Relaxed surfaces of ZnTi2PtIr2 (Cmmm)

Miller indices refer to the conventional cell with roughly a = 12.3 Å, b = 4.1 Å, c = 3.5 Å. A slab's termination, or an adsorbate's site, needn't be the most stable one. Unless it was free, the lattice is the bulk crystal's, which may come from another functional.

A (311) slab (10 Ir, 5 Pt, 10 Ti and 5 Zn atoms), relaxed in r2SCAN:
30
Lattice="5.3665 0 0 0.733 7.3454 0 0 0 23.6497" pbc="T T F"
Zn 1.838 1.17 7.256
Ti 5.69 3.59 7.318
Ti 3.952 6.045 7.278
Pt 4.538 1.1 7.474
Ir 2.998 3.627 7.547
Ir 1.314 6.006 7.543
Ti 3.73 2.331 9.534
Ir 4.814 4.816 9.536
Ir 1.035 2.434 9.639
Ti 2.113 4.849 9.569
Pt 3.361 7.267 9.587
Zn 6.03 7.305 9.665
Ti 1.589 0.99 11.816
Ir 4.238 1.043 11.838
Ir 2.673 3.429 11.812
Ti 5.322 3.482 11.834
Pt 1.139 5.909 11.825
Zn 3.822 5.909 11.825
Ir 0.51 2.038 14.01
Zn 1.614 4.513 13.985
Ti 3.181 2.141 14.116
Pt 4.283 4.55 14.063
Ir 2.83 7.001 14.114
Ti 5.531 6.969 14.081
Ir 3.912 0.845 16.103
Ir 0.964 5.811 16.106
Pt 2.373 3.372 16.176
Ti 1.221 0.882 16.331
Zn 5.073 3.303 16.394
Ti 3.692 5.772 16.372

A (100) slab (6 Ir, 3 Pt, 6 Ti and 3 Zn atoms), relaxed in r2SCAN with the first 6 atoms held:
18
Lattice="3.496 0 0 0 4.0715 0 0 0 31.1907" pbc="T T F"
Ti 0 2.036 13.525
Ir 1.748 0 13.579
Ti 0 0 15.633
Ir 1.748 2.036 15.579
Pt 1.748 0 17.666
Zn 0 2.036 17.666
Ti 0 0 7.151
Ir 1.748 2.036 7.522
Ti 0 2.036 9.379
Ir 1.748 0 9.453
Zn 0 0 11.475
Pt 1.748 2.036 11.518
Ti 0 0 19.743
Ir 1.748 2.036 19.729
Ir 1.748 0 21.694
Ti 0 2.036 21.933
Pt 1.748 2.036 23.754
Zn 0 0 24.006

A (111) slab (10 Ir, 5 Pt, 10 Ti and 5 Zn atoms), relaxed in r2SCAN:
30
Lattice="5.3665 0 0 -1.5445 6.3154 0 0 0 26.8124" pbc="T T F"
Ti 3.419 2.199 7.529
Ir 0.744 2.184 7.726
Zn 3.639 6.163 8.044
Pt 1.016 6.235 8.361
Ti -0.158 4.043 8.994
Ir 2.6 3.997 9.079
Ti 1.424 1.634 9.931
Ir 4.12 1.75 9.99
Zn 1.472 5.739 10.874
Pt -1.213 5.76 10.872
Ti 3.022 3.455 11.615
Ir 0.355 3.439 11.67
Ti 4.613 1.149 12.539
Ir 1.913 1.201 12.599
Zn -0.733 5.201 13.406
Pt 1.95 5.201 13.406
Ir 3.532 2.886 14.213
Ti 0.832 2.938 14.273
Ir 5.09 0.648 15.143
Ti 2.423 0.632 15.197
Pt -0.253 4.643 15.94
Zn 2.428 4.664 15.939
Ir 1.325 2.337 16.822
Ti 4.021 2.454 16.881
Ir 2.845 0.09 17.734
Ti 0.236 0.044 17.818
Pt 2.884 4.168 18.451
Zn 0.262 4.24 18.769
Ir 4.701 1.904 19.086
Ti 2.026 1.888 19.283

A (511) slab (24 Ir, 12 Pt, 24 Ti and 12 Zn atoms), relaxed in r2SCAN:
72
Lattice="5.3665 0 0 0.6546 18.1212 0 0 0 25.5452" pbc="T T F"
Zn 5.773 17.952 7.427
Pt 3.062 18.076 7.55
Ti 3.577 2.249 7.95
Ti 1.061 11.095 7.946
Ir 3.803 11.266 8.135
Ir 0.797 2.193 8.169
Ti 4.752 13.534 8.425
Ti 1.809 4.545 8.514
Ir 1.936 13.412 8.636
Ir 4.548 4.514 8.758
Zn 0.534 6.959 9.012
Zn 3.331 15.861 8.97
Pt 0.681 15.93 9.107
Pt 3.196 6.884 9.231
Ti 4.389 9.266 9.534
Ti 1.335 0.216 9.743
Ir 1.654 9.369 9.75
Ir 4.066 0.377 9.843
Ir 2.664 2.82 10.332
Ti 2.85 11.792 10.327
Ir 5.571 11.763 10.329
Ti 5.308 2.767 10.425
Pt 4.164 14.193 10.911
Pt 1.144 5.169 11
Zn 1.462 14.236 10.989
Zn 3.793 5.155 11.122
Ti 2.396 7.488 11.526
Ir 5.086 7.601 11.512
Ti 5.265 16.555 11.476
Ir 2.604 16.608 11.595
Ir 3.509 9.91 12.009
Ir 0.294 0.754 12.205
Ti 2.944 0.895 12.176
Ti 0.774 9.875 12.151
Pt 1.889 12.321 12.729
Zn 1.525 3.24 12.794
Pt 4.211 3.215 12.816
Zn 4.575 12.295 12.751
Ir 5.806 14.781 13.34
Ti 5.325 5.66 13.394
Ti 3.156 14.64 13.369
Ir 2.59 5.625 13.537
Ir 1.014 7.934 14.033
Ti 3.704 8.047 14.019
Ir 4.15 17.048 13.95
Ti 1.489 17.101 14.069
Zn 2.307 10.38 14.423
Pt 4.955 10.366 14.545
Pt 1.936 1.342 14.634
Zn 4.638 1.299 14.556
Ti 0.792 12.768 15.12
Ti 3.25 3.744 15.218
Ir 0.528 3.773 15.216
Ir 3.435 12.715 15.214
Ir 2.033 15.158 15.703
Ir 4.445 6.166 15.795
Ti 4.764 15.319 15.802
Ti 1.711 6.269 16.011
Pt 2.904 8.651 16.314
Pt 0.706 17.726 16.438
Zn 5.566 8.576 16.533
Zn 3.423 17.795 16.575
Ir 1.551 11.021 16.787
Ir 4.163 2.123 16.909
Ti 4.291 10.99 17.031
Ti 1.347 2.001 17.12
Ir 2.296 4.269 17.411
Ir 5.303 13.342 17.376
Ti 5.039 4.44 17.599
Ti 2.523 13.286 17.596
Pt 3.692 15.58 17.995
Zn 0.981 15.704 18.119

A (311) slab with CO added as an adsorbate (1 C, 8 Ir, 1 O, 4 Pt, 8 Ti and 4 Zn atoms), relaxed in RPBE with the first 12 atoms held:
26
Lattice="5.4348 0 0 0.7375 7.4486 0 0 0 21.5133" pbc="T T F"
Zn 1.812 1.158 5.927
Ti 3.945 6.072 6.035
Ti 5.725 3.604 6.091
Pt 4.541 1.084 6.22
Ir 3.006 3.642 6.305
Ir 1.268 6.055 6.29
Ti 3.765 2.359 8.347
Ir 4.797 4.844 8.283
Pt 3.343 7.372 8.315
Ir 1.009 2.461 8.415
Ti 2.072 4.902 8.351
Zn 6.056 7.381 8.471
Ti 1.517 0.988 10.572
Ti 5.349 3.492 10.643
Zn 3.747 5.932 10.575
Ir 2.688 3.4 10.652
Pt 1.06 5.937 10.723
Ir 4.118 0.883 10.842
Ir 0.634 2.141 12.674
Pt 4.521 4.656 12.798
Ti 3.338 2.262 12.893
Zn 1.764 4.608 13.03
Ir 3.103 7.168 12.976
Ti 5.79 7.184 12.952
C 2.97 7.102 14.827
O 2.902 7.103 15.995

A (311) slab with CO added as an adsorbate (1 C, 8 Ir, 1 O, 4 Pt, 8 Ti and 4 Zn atoms), relaxed in RPBE with the first 12 atoms held:
26
Lattice="5.4348 0 0 0.7375 7.4486 0 0 0 21.5133" pbc="T T F"
Zn 1.812 1.158 5.927
Ti 3.945 6.072 6.035
Ti 5.725 3.604 6.091
Pt 4.541 1.084 6.22
Ir 3.006 3.642 6.305
Ir 1.268 6.055 6.29
Ti 3.765 2.359 8.347
Ir 4.797 4.844 8.283
Pt 3.343 7.372 8.315
Ir 1.009 2.461 8.415
Ti 2.072 4.902 8.351
Zn 6.056 7.381 8.471
Ir 2.905 3.584 10.538
Zn 4.045 6.11 10.545
Ti 5.564 3.641 10.639
Ti 1.842 1.118 10.694
Ir 4.511 1.159 10.719
Pt 1.31 6.104 10.687
Ir 0.932 2.393 12.652
Pt 4.743 4.83 12.738
Ir 3.19 7.261 12.766
Ti 3.634 2.353 13.023
Zn 2.039 4.808 13.014
Ti 6.089 7.418 13.15
C 3.668 0.726 14.223
O 5.117 7.392 14.959
